Relaxed structures from a DFT study of one Ne atom in borophosphosilicate glass with three B and two P to 14 Si (modelled as Si28B6P4O75)

They can include metastable forms, forms that only their symmetry keeps from distorting, and reference structures, such as a clean host or a free molecule. Many lattices were held, and may come from another functional. Learned potentials proposed many of the starting structures, and made any amorphous part.

A cell of the film with one added Ne (6 B, 1 Ne, 75 O, 4 P and 28 Si atoms), relaxed in r2SCAN+rVV10:
114
Lattice="11.586 -0.1033 0.2494 -0.1051 11.793 0.2544 0.2481 0.2535 11.7058" pbc="T T T"
O 8.389 1.168 0.437
Si 7.293 2.372 0.414
O -0.018 9.664 0.457
Si 1.846 6.967 0.73
O 2.153 8.587 0.799
O 0.266 6.721 0.898
O 1.902 11.058 0.912
O 5.895 1.767 1.001
O 9.563 7.989 1.06
Si 5.423 10.321 1.198
O 7.775 3.604 1.318
B 5.947 7.671 1.348
O 7.018 10.645 1.253
O 5.187 8.784 1.622
O 0.078 0.907 1.667
O 9.57 5.436 1.804
Si 10.386 6.797 1.795
O 2.71 6.252 1.899
Si 1.44 0.092 1.952
O 2.571 1.166 2.291
Si 8.944 4.053 2.339
O 4.76 11.341 2.272
Si 5.522 1.001 2.378
O 10.027 2.852 2.375
O 6.155 6.796 2.374
O 9.345 0.263 2.929
Si 10.513 1.401 2.878
O 6.831 0.865 3.284
B 3.181 1.755 3.346
O 4.534 1.887 3.303
O 10.654 7.325 3.338
O 1.071 10.836 3.399
Si 2.727 6.252 3.522
O 8.277 4.29 3.786
O 1.407 7.147 3.948
Si 5.702 7.065 3.925
Si 8.113 0.226 3.979
O 4.09 6.91 4.066
O 2.555 4.804 4.17
O 10.995 1.575 4.439
O 2.501 2.238 4.417
P 11.488 6.575 4.434
O 6.07 8.546 4.41
O 11.286 5.133 4.455
B 1.478 10.548 4.664
O 7.726 10.519 4.743
O 6.523 6.023 4.824
Si 7.55 4.816 5.118
O 2.733 10.893 5.074
O 8.519 1.177 5.23
Si 2.819 3.612 5.217
Si 6.516 9.7 5.427
O 0.574 9.925 5.474
Si 9.993 1.623 5.714
O 4.354 3.759 5.697
O 11.115 7.348 5.722
O 5.286 10.73 5.669
O 6.722 3.599 5.773
B 5.499 3.165 6.165
O 8.677 5.289 6.202
Si 0.306 8.597 6.333
Si 3.796 10.75 6.295
O 9.986 3.035 6.456
O 1.819 3.604 6.491
O 10.475 0.502 6.806
O 1.697 7.992 6.847
O 7.005 9.036 6.818
O 3.708 0.199 7.038
O 5.459 2.122 7.037
O 3.609 9.379 7.112
Si 9.445 4.32 7.257
B 2.786 8.41 7.567
O 0.873 1.386 7.73
O 10.873 8.79 7.767
Si 4.356 1.371 7.944
Si 1.704 2.787 7.882
O 10.766 5.021 7.944
P 11.006 0.758 8.262
O 3.159 2.359 8.409
O 8.394 3.936 8.407
Si 7.257 9.345 8.38
O 8.712 10.035 8.58
O 3.096 7.78 8.723
O 0.872 3.701 8.928
O 5.835 4.458 8.911
O 1.051 6.128 8.895
Si 10.253 9.707 8.91
O 6.072 10.316 8.894
O 3.566 5.224 9.027
O 11.115 11.092 9.026
O 10.19 1.601 9.122
O 7.255 7.989 9.244
O 5.095 0.82 9.258
P 11.564 4.886 9.296
B 4.898 5.357 9.333
Si 2.558 6.445 9.438
Si 7.347 4.281 9.559
O 5.252 6.459 10.083
Si 5.874 11.402 10.077
O 7.708 5.673 10.326
O 10.425 8.906 10.302
O 2.019 10.159 10.344
Si 6.765 6.981 10.397
O 10.766 4.936 10.507
O 7.37 11.835 10.531
O 7.252 3.087 10.617
Ne 1.106 1.478 10.667
O 2.543 6.618 11.03
O 5.134 10.795 11.391
O 6.743 7.728 11.82
Si 10.35 9.439 11.82
P 1.737 10.07 11.767
O 9.536 10.815 11.803
Si 8.213 11.71 11.91

A cell of the film with one added Ne (6 B, 1 Ne, 75 O, 4 P and 28 Si atoms), relaxed in r2SCAN+rVV10:
114
Lattice="11.586 -0.1033 0.2494 -0.1051 11.793 0.2544 0.2481 0.2535 11.7058" pbc="T T T"
O 8.393 1.216 0.413
Si 7.279 2.404 0.397
O -0.017 9.627 0.425
Si 1.821 6.94 0.717
O 2.152 8.556 0.762
O 0.237 6.724 0.878
O 5.889 1.785 0.986
O 1.879 11.019 0.967
O 9.543 8.015 1.084
Si 5.462 10.353 1.195
O 7.753 3.641 1.299
B 5.974 7.676 1.326
O 7.051 10.692 1.254
O 0.053 0.913 1.633
O 5.246 8.809 1.592
O 9.543 5.458 1.809
Si 10.369 6.812 1.799
O 2.669 6.218 1.893
Si 1.395 0.087 1.975
O 2.547 1.139 2.313
O 10.004 2.856 2.336
Si 8.928 4.063 2.325
O 4.795 11.357 2.283
Si 5.523 1.036 2.374
O 6.15 6.798 2.356
Si 10.484 1.407 2.845
O 9.316 0.268 2.914
Ne 3.184 9.209 3.246
O 6.831 0.954 3.29
O 4.51 1.912 3.281
O 10.667 7.323 3.342
B 3.164 1.73 3.36
Si 2.701 6.173 3.515
O 0.973 10.883 3.454
O 8.27 4.265 3.78
Si 5.684 7.037 3.908
Si 8.084 0.233 3.965
O 1.401 7.084 3.972
O 2.491 4.722 4.146
O 4.09 6.771 4.056
O 10.976 1.584 4.401
O 11.241 5.096 4.419
P 11.474 6.534 4.432
O 5.956 8.537 4.404
O 2.501 2.172 4.46
O 7.614 10.525 4.672
B 1.357 10.584 4.725
O 6.566 6.048 4.808
Si 7.552 4.811 5.107
Si 2.79 3.569 5.229
O 2.579 10.971 5.19
O 8.529 1.114 5.254
Si 6.412 9.717 5.387
O 0.46 9.888 5.482
O 5.174 10.744 5.618
Si 10.004 1.597 5.699
O 4.323 3.769 5.698
O 11.098 7.28 5.735
O 6.695 3.612 5.754
B 5.475 3.179 6.158
O 8.68 5.267 6.196
Si 0.255 8.551 6.345
Si 3.72 10.779 6.329
O 9.978 3.005 6.445
O 1.794 3.56 6.509
O 10.555 0.49 6.771
O 1.671 7.994 6.843
O 6.924 9.083 6.784
O 5.445 2.137 7.03
O 3.712 0.206 7.106
O 3.567 9.393 7.13
Si 9.439 4.289 7.246
B 2.747 8.418 7.578
O 0.904 1.34 7.801
O 10.825 8.706 7.792
Si 1.701 2.765 7.916
O 10.757 4.983 7.941
Si 4.366 1.399 7.974
P 11.025 0.714 8.253
Si 7.211 9.374 8.343
O 3.168 2.382 8.444
O 8.381 3.899 8.388
O 8.683 10.037 8.521
O 3.051 7.789 8.737
O 5.825 4.474 8.869
O 1.032 6.106 8.884
Si 10.205 9.674 8.895
O 6.054 10.366 8.88
O 0.854 3.675 8.953
O 3.557 5.233 8.995
O 11.109 11.035 8.992
O 10.176 1.542 9.096
O 7.199 8.018 9.207
O 5.135 0.882 9.284
P 11.546 4.864 9.299
B 4.887 5.365 9.306
Si 2.536 6.432 9.43
Si 7.333 4.29 9.524
O 5.24 6.455 10.074
Si 5.897 11.441 10.079
O 7.713 5.696 10.254
O 10.332 8.904 10.308
Si 6.755 6.992 10.362
O 2.045 10.209 10.355
O 10.742 4.929 10.505
O 7.406 11.84 10.517
O 7.218 3.119 10.604
O 2.52 6.573 11.025
O 5.161 10.838 11.395
O 6.764 7.712 11.799
Si 10.329 9.45 11.823
P 1.739 10.061 11.767
O 9.572 10.86 11.822
Si 8.243 11.749 11.902

A cell of the film with one added Ne (6 B, 1 Ne, 75 O, 4 P and 28 Si atoms), relaxed in r2SCAN+rVV10:
114
Lattice="11.586 -0.1033 0.2494 -0.1051 11.793 0.2544 0.2481 0.2535 11.7058" pbc="T T T"
O 8.431 1.147 0.406
Si 7.329 2.345 0.397
O 0.001 9.634 0.424
Si 1.892 6.967 0.722
O 2.18 8.592 0.791
O 1.892 11.071 0.847
O 0.314 6.698 0.874
O 5.938 1.725 0.983
O 9.604 7.946 1.051
Si 5.429 10.321 1.21
O 7.799 3.565 1.324
B 5.974 7.673 1.348
O 7.021 10.659 1.277
O 5.209 8.781 1.632
O 0.035 0.834 1.659
O 9.603 5.396 1.752
Si 10.432 6.748 1.768
Si 1.433 0.071 1.911
O 2.753 6.261 1.899
O 2.527 1.185 2.24
Si 8.975 4.033 2.325
O 4.752 11.342 2.275
Si 5.512 1.009 2.369
O 10.081 2.856 2.369
O 6.188 6.794 2.369
O 9.266 0.334 2.916
Si 10.502 1.388 2.871
O 4.496 1.937 3.215
B 3.148 1.776 3.287
O 10.691 7.214 3.326
O 6.764 0.89 3.357
O 1.141 10.793 3.352
Si 2.769 6.241 3.522
Ne 10.11 9.704 3.588
O 8.318 4.293 3.774
Si 5.739 7.062 3.922
Si 8.077 0.262 4.008
O 1.44 7.118 3.956
O 4.127 6.906 4.071
O 2.606 4.79 4.162
O 10.995 1.532 4.432
O 2.486 2.232 4.381
O 6.107 8.544 4.404
O 11.35 5.085 4.54
P 11.529 6.528 4.453
B 1.521 10.542 4.633
O 6.564 6.02 4.819
O 7.726 10.544 4.758
Si 7.588 4.809 5.108
O 2.761 10.919 5.058
Si 2.843 3.584 5.202
O 8.524 1.183 5.267
Si 6.531 9.697 5.432
O 0.617 9.921 5.444
Si 10.013 1.609 5.723
O 4.381 3.7 5.677
O 11.132 7.355 5.701
O 5.296 10.716 5.68
O 6.753 3.594 5.758
B 5.538 3.147 6.163
O 8.715 5.279 6.193
Si 0.322 8.605 6.313
Si 3.804 10.767 6.294
O 10.026 3.026 6.456
O 1.854 3.575 6.487
O 10.515 0.498 6.816
O 7.02 9.023 6.819
O 1.697 7.988 6.858
O 3.736 0.231 7.02
O 5.517 2.13 7.066
O 3.583 9.41 7.12
Si 9.488 4.316 7.251
B 2.788 8.416 7.568
O 10.878 8.823 7.73
O 0.913 1.368 7.761
Si 1.741 2.775 7.888
O 10.812 5.016 7.935
Si 4.395 1.378 7.95
P 11.037 0.759 8.277
O 3.2 2.364 8.421
O 8.439 3.945 8.408
Si 7.275 9.333 8.38
O 8.72 10.045 8.572
O 3.133 7.771 8.705
O 0.908 3.692 8.93
O 5.881 4.465 8.905
O 1.091 6.12 8.903
Si 10.26 9.71 8.899
O 6.077 10.285 8.902
O 3.61 5.221 9.021
O 10.223 1.616 9.124
O 11.122 11.093 9.052
O 7.3 7.976 9.243
O 5.118 0.797 9.261
P 11.602 4.879 9.293
B 4.94 5.358 9.33
Si 2.602 6.44 9.433
Si 7.388 4.282 9.559
O 5.29 6.458 10.082
Si 5.888 11.375 10.083
O 7.743 5.666 10.344
O 10.425 8.886 10.278
O 2.037 10.116 10.308
Si 6.802 6.978 10.402
O 10.794 4.931 10.498
O 7.387 11.797 10.535
O 7.285 3.079 10.607
O 2.602 6.623 11.025
O 5.144 10.782 11.4
P 1.752 10.054 11.732
O 6.77 7.74 11.818
Si 10.366 9.401 11.804
O 9.537 10.768 11.82
Si 8.229 11.685 11.915

A cell of the film with one added Ne (6 B, 1 Ne, 75 O, 4 P and 28 Si atoms), relaxed in r2SCAN+rVV10:
114
Lattice="11.5217 0.0742 -0.0318 0.0749 11.6752 -0.374 -0.0308 -0.3733 11.58" pbc="T T T"
O 1.987 3.343 0.223
Si 8.487 8.105 0.245
O 4.166 7.695 0.302
O 3.749 10.424 0.329
O 6.303 11.061 0.262
Si 7.16 0.699 0.391
Si 3.57 3.646 0.383
O 1.834 6.614 0.37
Si 0.277 0.736 0.469
O 9.169 9.539 0.473
O 3.879 5.231 0.553
O 11.137 11.283 0.834
P 3.325 6.656 0.864
O 8.604 0.444 1.062
O 9.465 5.096 1.084
O 6.465 1.955 1.164
Si 5.031 10.768 1.225
Si 9.602 10.901 1.202
B 1.127 3.178 1.284
O 0.366 2.057 1.399
O 4.073 2.958 1.749
O 8.26 7.389 1.685
Si 5.251 1.982 2.239
O 1.091 4.131 2.26
Si 8.811 5.973 2.277
O 4.662 0.489 2.406
O 3.138 6.709 2.429
Ne 1.636 9.368 2.449
O 5.423 9.676 2.36
O 9.474 10.737 2.802
O 7.533 5.212 2.92
O 10 6.251 3.329
O 5.273 5.553 3.425
O 5.732 2.534 3.692
Si 3.758 5.946 3.736
B 6.581 5.861 3.665
B 5.306 9.777 3.723
Si 1.442 3.993 3.833
O 2.898 4.641 4.089
Si 10.305 11.056 4.146
O 11.373 0.465 4.158
O 1.558 2.429 4.198
O 4.178 10.344 4.253
O 6.951 6.828 4.536
O 6.294 9.343 4.547
O 0.334 4.778 4.697
O 10.993 9.703 4.726
Si 10.543 5.795 4.774
Si 0.964 1.189 5.036
O 3.587 6.974 5.013
O 6.929 0.96 5.152
P 5.765 2.025 5.17
O 8.725 8.593 5.238
O 4.46 1.193 5.318
Si 7.167 8.218 5.295
Si 3.741 11.485 5.291
O 2.115 0.15 5.45
O 9.362 4.969 5.488
O 10.94 7.15 5.572
O 9.256 -0.043 5.674
Si 10.27 8.616 5.688
Si 8.186 1.024 6.231
O 8.807 2.502 6.211
O 5.938 3.059 6.174
O 0.25 1.789 6.35
O 5.281 5.728 6.469
P 4.122 6.61 6.456
Si 9.18 3.975 6.752
O 4.001 11.037 6.811
O 6.808 8.177 6.88
O 4.418 8.004 7.101
O 2.883 6.027 7.225
O 10.419 9.089 7.222
O 1.75 3.678 7.4
Si 0.371 2.876 7.521
O 10.646 3.955 7.478
O 7.599 0.52 7.632
O 8.094 4.634 7.722
B 5.724 8.018 7.68
Si 2.741 4.689 8.168
O 4.123 3.952 8.443
O 10.903 -0.164 8.509
Si 10.257 10.062 8.474
O 6.033 10.676 8.469
Si 4.535 -0.242 8.626
O 4.786 1.357 8.601
Si 7.485 11.402 8.646
O 8.707 10.334 8.847
O 9.411 1.836 8.935
O 0.408 1.994 8.922
O 5.793 7.878 9.012
Si 4.97 2.829 9.231
Si 7.535 4.514 9.225
P 10.678 1.2 9.262
O 6.5 3.287 9.351
O 3.589 10.974 9.407
O 2.098 5.141 9.572
O 6.803 5.872 9.695
O 11.101 9.465 9.707
O 0.523 7.245 9.863
B 6.579 7.201 9.898
B 0.676 8.595 9.956
O 8.82 4.296 10.188
O 1.895 9.112 10.264
O 7.278 0.596 10.389
Si 1.052 5.885 10.534
O 4.342 2.697 10.723
Si 2.763 10.414 10.67
O 10.821 0.866 10.759
O 11.332 4.971 10.803
O 9.464 6.766 10.992
O 7.105 7.886 10.958
Si 9.757 5.171 11.14
O 1.691 -0.078 11.531

A cell of the film with one added Ne (6 B, 1 Ne, 75 O, 4 P and 28 Si atoms), relaxed in r2SCAN+rVV10:
114
Lattice="11.5217 0.0742 -0.0318 0.0749 11.6752 -0.374 -0.0308 -0.3733 11.58" pbc="T T T"
O 1.988 3.345 0.223
Si 8.487 8.105 0.243
O 4.167 7.696 0.294
O 3.75 10.428 0.323
O 6.303 11.066 0.256
Si 7.162 0.702 0.385
Si 3.571 3.647 0.381
O 1.835 6.615 0.367
Si 0.277 0.736 0.466
O 9.17 9.539 0.473
O 3.881 5.232 0.55
O 11.139 11.284 0.832
P 3.327 6.658 0.859
O 8.606 0.444 1.051
O 9.463 5.095 1.08
O 6.47 1.958 1.161
Si 5.032 10.772 1.22
Si 9.603 10.903 1.199
B 1.126 3.18 1.282
O 0.367 2.057 1.397
O 4.077 2.961 1.747
O 8.259 7.388 1.683
Si 5.255 1.986 2.235
O 1.086 4.133 2.257
Si 8.809 5.971 2.273
O 4.665 0.493 2.401
O 3.14 6.714 2.425
O 5.425 9.681 2.355
O 9.471 10.745 2.798
O 7.531 5.212 2.916
Ne 9.218 2.603 3.193
O 9.998 6.248 3.325
O 5.271 5.554 3.422
O 5.739 2.538 3.687
Si 3.757 5.948 3.732
B 6.579 5.861 3.661
B 5.305 9.781 3.718
Si 1.439 3.996 3.83
O 2.895 4.644 4.083
Si 10.305 11.059 4.143
O 11.375 0.466 4.157
O 1.556 2.432 4.195
O 4.178 10.35 4.246
O 6.949 6.83 4.532
O 6.291 9.344 4.543
O 0.333 4.78 4.696
O 10.988 9.702 4.718
Si 10.539 5.795 4.771
Si 0.964 1.193 5.035
O 3.587 6.976 5.01
O 6.933 0.964 5.148
P 5.77 2.029 5.165
O 8.721 8.597 5.234
O 4.463 1.198 5.312
Si 7.163 8.219 5.291
Si 3.744 11.491 5.286
O 2.118 0.157 5.45
O 9.359 4.968 5.485
O 10.933 7.15 5.571
O 9.257 -0.04 5.672
Si 10.265 8.618 5.684
Si 8.187 1.026 6.229
O 8.807 2.503 6.217
O 5.941 3.063 6.17
O 0.248 1.792 6.348
O 5.281 5.73 6.467
P 4.121 6.611 6.453
Si 9.179 3.978 6.753
O 4.005 11.041 6.805
O 6.806 8.178 6.877
O 4.417 8.005 7.099
O 2.882 6.028 7.221
O 10.416 9.091 7.218
O 1.75 3.678 7.398
Si 0.37 2.879 7.52
O 10.646 3.959 7.478
O 7.598 0.52 7.629
O 8.094 4.64 7.721
B 5.723 8.02 7.677
Si 2.741 4.69 8.165
O 4.123 3.954 8.441
O 10.903 -0.162 8.507
Si 10.256 10.063 8.471
O 6.033 10.677 8.467
Si 4.537 -0.239 8.621
O 4.787 1.36 8.597
Si 7.485 11.403 8.643
O 8.706 10.336 8.846
O 9.411 1.837 8.933
O 0.407 1.996 8.921
O 5.793 7.88 9.009
Si 4.97 2.831 9.228
Si 7.534 4.518 9.223
P 10.678 1.201 9.26
O 6.5 3.29 9.348
O 3.589 10.977 9.402
O 2.098 5.142 9.569
O 6.801 5.874 9.696
O 11.101 9.466 9.702
O 0.524 7.247 9.861
B 6.579 7.204 9.897
B 0.677 8.597 9.952
O 8.819 4.297 10.184
O 1.897 9.116 10.256
O 7.277 0.6 10.383
Si 1.052 5.886 10.532
O 4.343 2.698 10.72
Si 2.764 10.416 10.664
O 10.821 0.867 10.757
O 11.332 4.972 10.801
O 9.464 6.766 10.989
O 7.105 7.889 10.956
Si 9.757 5.172 11.137
O 1.691 -0.076 11.525

A cell of the film with one added Ne (6 B, 1 Ne, 75 O, 4 P and 28 Si atoms), relaxed in r2SCAN+rVV10:
114
Lattice="11.5217 0.0742 -0.0318 0.0749 11.6752 -0.374 -0.0308 -0.3733 11.58" pbc="T T T"
O 1.988 3.343 0.218
Si 8.491 8.106 0.24
O 4.17 7.695 0.296
O 3.757 10.426 0.31
O 6.31 11.067 0.254
Si 7.166 0.706 0.387
Si 3.571 3.646 0.377
O 1.837 6.616 0.361
Si 0.279 0.732 0.458
O 3.881 5.231 0.544
O 9.171 9.542 0.467
O 11.142 11.28 0.827
P 3.328 6.657 0.856
O 8.61 0.448 1.056
O 9.469 5.098 1.081
O 6.47 1.96 1.162
Si 5.035 10.772 1.212
Si 9.606 10.902 1.197
B 1.126 3.177 1.277
O 0.365 2.055 1.387
O 4.075 2.962 1.744
O 8.265 7.391 1.682
Si 5.253 1.985 2.233
O 1.087 4.128 2.254
Si 8.814 5.974 2.273
O 5.426 9.681 2.348
O 4.663 0.492 2.394
O 3.139 6.708 2.422
O 9.477 10.739 2.796
O 7.534 5.214 2.912
O 10.001 6.25 3.327
O 5.269 5.538 3.41
B 6.574 5.859 3.649
O 5.736 2.535 3.686
Si 3.758 5.941 3.728
B 5.304 9.784 3.71
Si 1.439 3.99 3.827
O 2.893 4.64 4.083
Si 10.306 11.056 4.143
O 11.376 0.463 4.155
O 1.559 2.425 4.191
O 4.173 10.348 4.236
O 6.927 6.838 4.515
O 6.292 9.357 4.538
O 0.331 4.773 4.694
O 10.994 9.704 4.726
Si 10.542 5.795 4.772
Si 0.965 1.189 5.033
O 3.598 6.967 5.007
O 6.928 0.96 5.148
P 5.766 2.026 5.164
O 8.725 8.584 5.197
O 4.458 1.196 5.305
Si 7.165 8.223 5.272
Si 3.744 11.487 5.281
O 2.116 0.153 5.458
O 9.359 4.971 5.487
O 10.94 7.15 5.571
O 9.254 -0.043 5.669
Si 10.26 8.613 5.678
Si 8.185 1.024 6.227
O 8.807 2.502 6.206
O 5.937 3.057 6.17
O 0.245 1.794 6.341
P 4.135 6.603 6.449
O 5.291 5.717 6.463
Si 9.179 3.975 6.749
O 4.023 11.033 6.795
O 6.823 8.182 6.862
Ne 1.759 9.054 7.048
O 4.436 7.997 7.09
O 2.893 6.027 7.22
O 10.375 9.084 7.214
O 1.75 3.679 7.392
Si 0.371 2.877 7.515
O 10.646 3.956 7.476
O 7.599 0.52 7.629
O 8.094 4.632 7.721
B 5.742 8.017 7.665
Si 2.743 4.687 8.16
O 4.124 3.95 8.437
O 10.901 -0.169 8.494
Si 10.249 10.06 8.467
O 6.037 10.68 8.473
Si 4.54 -0.242 8.616
O 4.786 1.357 8.594
Si 7.487 11.409 8.647
O 9.414 1.833 8.926
O 0.41 1.988 8.912
O 8.706 10.344 8.86
O 5.816 7.881 8.997
Si 4.971 2.828 9.226
Si 7.536 4.513 9.224
P 10.681 1.194 9.25
O 6.501 3.287 9.349
O 3.583 10.971 9.386
O 2.1 5.138 9.565
O 6.806 5.871 9.696
O 11.104 9.461 9.69
O 0.527 7.242 9.851
B 6.589 7.202 9.891
B 0.68 8.592 9.942
O 8.822 4.294 10.186
O 1.897 9.111 10.254
O 7.279 0.61 10.385
Si 1.055 5.884 10.526
O 10.824 0.856 10.747
O 4.342 2.695 10.717
Si 2.765 10.413 10.656
O 11.334 4.971 10.798
O 9.468 6.766 10.987
O 7.109 7.887 10.954
Si 9.76 5.171 11.136
O 1.695 -0.079 11.52

A cell of the film with one added Ne (6 B, 1 Ne, 75 O, 4 P and 28 Si atoms), relaxed in r2SCAN+rVV10:
114
Lattice="11.5217 0.0742 -0.0318 0.0749 11.6752 -0.374 -0.0308 -0.3733 11.58" pbc="T T T"
O 1.965 3.352 0.241
O 6.294 11.056 0.24
O 4.171 7.684 0.288
Si 8.485 8.095 0.265
O 3.74 10.414 0.319
Si 7.15 0.694 0.366
Si 3.551 3.641 0.389
O 1.836 6.61 0.378
Si 0.282 0.739 0.477
O 9.155 9.536 0.49
O 3.878 5.223 0.563
O 11.131 11.277 0.819
P 3.33 6.653 0.864
O 8.597 0.446 1.029
O 6.45 1.949 1.137
O 9.462 5.082 1.098
Si 5.027 10.759 1.21
Si 9.592 10.91 1.19
B 1.119 3.175 1.311
O 0.385 2.037 1.438
O 4.06 2.948 1.749
O 8.252 7.378 1.704
Si 5.245 1.973 2.223
O 1.071 4.133 2.28
Si 8.81 5.961 2.291
O 5.429 9.672 2.346
O 4.659 0.479 2.392
O 3.151 6.72 2.43
O 9.455 10.785 2.79
O 7.534 5.198 2.937
O 9.999 6.245 3.34
O 5.274 5.552 3.437
O 5.74 2.524 3.671
B 6.583 5.856 3.677
Si 3.761 5.955 3.742
B 5.317 9.774 3.71
Si 1.436 4.002 3.852
O 2.89 4.657 4.093
Si 10.306 11.07 4.128
O 11.372 0.487 4.161
O 1.565 2.441 4.22
O 4.19 10.337 4.244
O 6.957 6.829 4.54
O 6.311 9.344 4.531
O 0.326 4.778 4.722
O 10.996 9.698 4.656
Si 10.54 5.804 4.791
Si 0.971 1.194 5.045
O 3.592 6.981 5.021
O 6.946 0.955 5.127
P 5.78 2.018 5.15
O 8.736 8.596 5.242
O 4.474 1.186 5.306
Si 7.178 8.222 5.291
Si 3.749 11.482 5.278
O 2.124 0.146 5.433
O 9.352 4.997 5.517
O 10.952 7.166 5.571
O 9.267 -0.059 5.68
Si 10.29 8.638 5.659
Si 8.198 1.024 6.211
O 8.837 2.494 6.171
O 5.956 3.054 6.151
O 0.271 1.778 6.374
O 5.286 5.731 6.473
P 4.129 6.617 6.463
Si 9.178 3.961 6.75
O 3.999 11.039 6.8
O 6.817 8.186 6.876
O 4.429 8.01 7.106
O 2.892 6.038 7.239
O 10.481 9.168 7.168
O 1.752 3.694 7.398
Si 0.378 2.885 7.528
O 10.645 3.954 7.475
O 7.597 0.546 7.616
O 8.066 4.559 7.725
B 5.737 8.026 7.68
Si 2.748 4.694 8.173
Ne 9.392 6.923 8.243
O 4.129 3.95 8.442
O 6.041 10.675 8.439
O 10.942 -0.138 8.546
Si 10.278 10.086 8.452
Si 4.539 -0.244 8.614
O 4.787 1.355 8.598
Si 7.49 11.407 8.618
O 8.721 10.347 8.803
O 9.417 1.841 8.934
O 0.414 2.029 8.945
O 5.812 7.885 9.012
Si 4.958 2.822 9.242
Si 7.53 4.493 9.237
P 10.69 1.228 9.283
O 6.486 3.278 9.401
O 3.599 10.968 9.4
O 2.104 5.133 9.582
O 6.807 5.866 9.677
O 11.085 9.442 9.686
O 0.527 7.235 9.865
B 6.589 7.193 9.895
B 0.67 8.587 9.942
O 8.823 4.302 10.194
O 1.887 9.118 10.238
O 7.273 0.591 10.365
Si 1.055 5.878 10.542
O 4.301 2.683 10.719
Si 2.76 10.411 10.656
O 10.823 0.915 10.786
O 11.334 4.964 10.813
O 9.481 6.762 11.031
O 7.11 7.865 10.966
Si 9.761 5.165 11.157
O 1.687 -0.08 11.516

A cell of the film with one added Ne (6 B, 1 Ne, 75 O, 4 P and 28 Si atoms), relaxed in r2SCAN+rVV10:
114
Lattice="11.5217 0.0742 -0.0318 0.0749 11.6752 -0.374 -0.0308 -0.3733 11.58" pbc="T T T"
O 2.013 3.329 0.225
O 4.194 7.679 0.3
Si 8.516 8.091 0.25
O 3.784 10.409 0.321
O 6.337 11.045 0.266
Si 7.19 0.684 0.393
Si 3.595 3.633 0.387
O 1.859 6.604 0.377
Si 0.307 0.721 0.474
O 9.202 9.523 0.485
O 3.902 5.218 0.568
O 11.166 11.27 0.839
P 3.351 6.646 0.87
O 8.634 0.43 1.063
O 9.492 5.081 1.086
O 6.492 1.939 1.164
Si 5.061 10.751 1.225
Si 9.631 10.888 1.208
B 1.155 3.164 1.288
O 0.396 2.042 1.406
O 8.285 7.372 1.688
O 4.098 2.939 1.75
Si 5.277 1.965 2.239
O 1.119 4.119 2.262
Si 8.837 5.956 2.279
O 4.69 0.471 2.406
O 3.165 6.707 2.435
Ne 1.68 9.52 2.44
O 5.448 9.659 2.361
O 9.501 10.731 2.808
O 7.559 5.195 2.922
O 10.027 6.235 3.33
O 5.301 5.553 3.431
O 5.761 2.519 3.69
B 6.611 5.849 3.67
Si 3.785 5.94 3.741
B 5.33 9.761 3.724
Si 1.472 3.984 3.835
O 2.929 4.631 4.087
O 11.401 0.456 4.164
O 1.586 2.42 4.204
Si 10.334 11.046 4.152
O 4.205 10.332 4.253
O 6.992 6.81 4.544
O 6.315 9.322 4.549
O 0.367 4.772 4.7
O 11.021 9.692 4.728
Si 10.571 5.784 4.775
Si 0.992 1.18 5.041
O 3.608 6.964 5.02
O 6.96 0.949 5.153
P 5.796 2.014 5.169
O 8.751 8.59 5.242
O 4.49 1.182 5.318
Si 7.195 8.204 5.299
Si 3.77 11.475 5.29
O 2.144 0.141 5.452
O 9.393 4.954 5.491
O 10.962 7.14 5.574
O 9.286 -0.055 5.682
Si 10.296 8.607 5.691
Si 8.215 1.013 6.235
O 8.837 2.49 6.215
O 5.968 3.05 6.171
O 0.28 1.778 6.357
O 5.306 5.717 6.468
P 4.147 6.601 6.461
Si 9.209 3.963 6.756
O 4.031 11.028 6.81
O 6.837 8.164 6.885
O 4.447 7.994 7.105
O 2.91 6.019 7.234
O 10.449 9.077 7.225
O 1.777 3.669 7.407
Si 0.399 2.865 7.528
O 10.674 3.943 7.485
O 7.624 0.512 7.636
O 8.122 4.623 7.724
B 5.752 8.008 7.684
Si 2.769 4.678 8.174
Si 4.638 11.424 8.252
O 4.153 3.942 8.443
O 10.935 -0.177 8.515
Si 10.285 10.049 8.477
O 6.06 10.666 8.47
O 4.813 1.348 8.605
Si 7.513 11.39 8.648
O 8.734 10.323 8.847
O 9.441 1.821 8.94
O 0.437 1.982 8.928
O 5.823 7.871 9.016
Si 4.998 2.82 9.234
Si 7.563 4.504 9.227
P 10.709 1.187 9.268
O 6.529 3.277 9.353
O 3.613 10.964 9.405
O 2.13 5.127 9.581
O 6.831 5.863 9.697
O 11.126 9.45 9.71
O 0.553 7.231 9.864
B 6.609 7.191 9.901
B 0.704 8.581 9.958
O 8.848 4.284 10.189
O 1.923 9.101 10.261
O 7.307 0.582 10.391
Si 1.081 5.872 10.539
O 4.369 2.692 10.725
Si 2.792 10.401 10.669
O 10.852 0.853 10.765
O 11.36 4.958 10.807
O 9.495 6.753 10.997
O 7.136 7.875 10.961
Si 9.785 5.158 11.143
O 1.722 -0.093 11.537
